Relaxed point defects in SeIn2S2 (R-3m)

Each is one defect in a periodic cell, named by the atoms that it adds and removes. Nearby atoms may have rearranged, and its site needn't be the most stable one. Unless it was free, the lattice is the bulk crystal's, which may come from another functional.

In in place of one Se atom (In21S20Se9, charge -2, atomic moments summing to 0.6 μB), relaxed in r2SCAN+rVV10:
50
Lattice="-9.6352 3.3377 0 -3.8541 -4.4503 -9.0692 -5.7811 -5.5629 9.0692" pbc="T T T"
In -7.748 -2.21 -7.208
In -11.686 -2.214 -7.07
S -9.689 -3.321 -5.994
S -5.851 -3.259 -5.884
S -11.544 0.045 -5.861
S -13.539 -3.439 -5.801
S -9.644 -1.214 -3.159
S -15.424 -4.475 -3.052
S -7.715 -4.464 -3.069
S -13.513 -1.118 -3.084
S -5.782 -1.128 -3.099
S -11.59 -4.463 -3.043
In -9.624 1.028 -2.076
In -17.406 -5.595 -1.974
In -9.643 -5.584 -1.878
In -11.586 -2.223 -1.851
In -7.698 -2.231 -1.859
In -3.835 -2.209 -1.882
In -13.493 -5.599 -1.812
In -5.796 -5.576 -1.848
Se -11.561 -0.044 -0.055
Se -7.775 -0.047 -0.056
Se -15.304 -6.646 0.02
Se -11.502 -6.627 0.048
Se -7.715 -6.631 0.047
Se -5.773 -3.355 -0.031
Se -13.502 -3.318 0.022
Se -9.636 -3.336 -0.005
Se -3.971 -0.027 -0.03
In -11.574 -4.442 1.849
In -7.688 -4.448 1.843
In -13.476 -1.097 1.839
In -5.78 -1.072 1.802
In -15.438 -4.463 1.873
In -9.63 -1.087 1.869
In -1.866 -1.076 1.967
In -9.65 -7.7 2.065
S -7.682 -2.208 3.035
S -3.85 -2.196 3.042
S -5.76 -5.554 3.075
S -13.491 -5.545 3.088
S -11.557 -2.21 3.06
S -9.629 -5.46 3.151
S -5.734 -3.233 5.793
S -7.73 -6.717 5.85
S -13.422 -3.412 5.876
S -9.585 -3.351 5.986
In -7.588 -4.458 7.06
In -11.527 -4.464 7.198
In -5.785 -5.563 9.064
